Relaxed structures: Fm-3m SrS(100) on P-3m1 CaMg2N2(0001)

3 cells of SrS(100) on 5 of CaMg2N2(0001), with [001] along [1-100]; the film is strained by +1.3% and −2.5% in the plane and +0.5% along its normal. The learned potential PET-MAD placed the film on the substrate, for up to three pairs of terminations. DFT then relaxed up to 6 Å on each side of the interface, with the rest of the substrate held and the rest of the film rigid, and the same atoms of each slab alone.

The interface (15 Ca, 30 Mg, 30 N, 18 S and 18 Sr atoms), relaxed in r2SCAN+rVV10:
111
Lattice="0 6.1023 0 -8.8079 -3.0511 0 0 0 48" pbc="T T F"
Mg -7.046 -2.032 6.878
Mg -5.285 1.019 6.878
Mg -1.761 1.019 6.878
Mg -3.523 4.07 6.878
Mg 0 4.07 6.878
N -5.284 -1.016 7.47
N -7.046 2.035 7.47
N -3.522 2.035 7.47
N 0.001 2.035 7.47
N -1.761 5.086 7.47
Ca -8.801 -3.047 9.072
Ca -7.04 0.004 9.072
Ca -3.517 0.004 9.072
Ca -5.278 3.055 9.072
Ca -1.755 3.055 9.072
N -7.045 -2.034 10.697
N -8.807 1.017 10.697
N -5.284 1.017 10.697
N -1.761 1.017 10.697
N -3.522 4.068 10.697
Mg -5.284 -1.017 11.243
Mg -7.046 2.034 11.243
Mg -3.522 2.034 11.243
Mg 0.001 2.034 11.243
Mg -1.761 5.085 11.243
Mg -7.046 -2.034 12.932
Mg -5.285 1.017 12.932
Mg -1.762 1.017 12.932
Mg -3.523 4.068 12.932
Mg 0 4.068 12.932
N -5.285 -1.017 13.49
N -7.046 2.034 13.49
N -3.523 2.034 13.49
N 0 2.034 13.49
N -1.762 5.085 13.49
Ca -7.046 0 15.107
Ca -3.523 0 15.107
Ca 0 0 15.107
Ca -5.285 3.051 15.107
Ca -1.762 3.051 15.107
N -7.046 -2.034 16.723
N -5.285 1.017 16.723
N -1.762 1.017 16.723
N -3.523 4.068 16.723
N 0 4.068 16.723
Mg -5.285 -1.017 17.282
Mg -7.046 2.034 17.282
Mg -3.523 2.034 17.282
Mg 0 2.034 17.282
Mg -1.762 5.085 17.282
Mg -7.066 -2.018 18.986
Mg -8.79 1.035 18.986
Mg -5.308 1.01 18.975
Mg -1.737 1.011 18.976
Mg -3.523 4.047 18.974
N -5.302 -1.022 19.521
N -3.523 2.017 19.498
N -1.744 5.081 19.523
N -8.799 -1.003 19.583
N -7.056 2.047 19.581
Ca -3.522 -0.023 21.017
Ca -5.317 3.051 21.096
Ca -1.729 3.054 21.101
Ca -8.804 -3.028 21.279
Ca -7.05 0.023 21.267
N -3.524 4.061 22.428
N -5.252 1.017 22.642
N -1.797 1.018 22.656
N -6.985 -1.989 23.106
Mg -3.526 2.086 23.053
N -0.061 4.116 23.122
Mg -5.111 -0.999 23.266
Mg -1.942 5.101 23.283
Mg -6.926 1.99 23.572
Mg -0.113 1.99 23.578
Sr -0.497 4.49 26.046
S -3.5 4.568 25.962
Sr -6.508 -1.613 26.052
Sr -3.499 1.435 26.194
S -6.424 1.5 26.158
S -0.578 1.5 26.164
S -6.426 -1.568 29.11
Sr -6.453 1.484 29.121
S -3.501 1.483 29.119
Sr -0.55 1.484 29.123
Sr -3.5 4.534 29.078
S -0.575 4.534 29.111
Sr -6.437 -1.566 32.124
S -6.437 1.485 32.124
Sr -3.501 1.485 32.124
S -0.565 1.485 32.124
S -3.501 4.536 32.124
Sr -0.565 4.536 32.124
S -6.437 -1.566 35.151
Sr -6.437 1.485 35.151
S -3.501 1.485 35.151
Sr -0.565 1.485 35.151
Sr -3.501 4.536 35.151
S -0.565 4.536 35.151
Sr -6.433 -1.563 38.178
S -6.432 1.487 38.161
Sr -3.497 1.488 38.178
S -0.56 1.487 38.161
S -3.496 4.538 38.161
Sr -0.561 4.539 38.178
Sr -6.434 1.486 41.125
Sr -0.562 1.486 41.125
Sr -3.498 4.537 41.125
S -6.433 -1.565 41.171
S -3.497 1.487 41.171
S -0.561 4.538 41.171

The strained slab of Fm-3m SrS(100) alone (18 S and 18 Sr atoms), relaxed in r2SCAN+rVV10:
36
Lattice="0 6.1023 0 -8.8079 -3.0511 0 0 0 28.8" pbc="T T F"
Sr -6.433 -1.564 6.913
S -6.434 1.493 6.864
Sr -3.497 1.491 6.912
S -0.562 1.494 6.865
S -3.497 4.544 6.866
Sr -0.563 4.543 6.913
S -6.438 -1.56 9.877
Sr -6.437 1.489 9.86
S -3.5 1.492 9.879
Sr -0.566 1.491 9.86
Sr -3.501 4.542 9.862
S -0.565 4.543 9.878
Sr -6.438 -1.562 12.89
S -6.438 1.489 12.89
Sr -3.502 1.489 12.89
S -0.566 1.489 12.89
S -3.502 4.541 12.89
Sr -0.566 4.541 12.89
S -6.438 -1.562 15.916
Sr -6.438 1.489 15.916
S -3.502 1.489 15.916
Sr -0.566 1.489 15.916
Sr -3.502 4.541 15.916
S -0.566 4.541 15.916
Sr -6.434 -1.558 18.944
S -6.433 1.492 18.927
Sr -3.498 1.493 18.944
S -0.561 1.492 18.927
S -3.497 4.543 18.927
Sr -0.562 4.544 18.944
S -6.434 -1.56 21.936
Sr -6.434 1.49 21.891
S -3.498 1.491 21.936
Sr -0.562 1.49 21.891
Sr -3.498 4.542 21.891
S -0.562 4.542 21.936
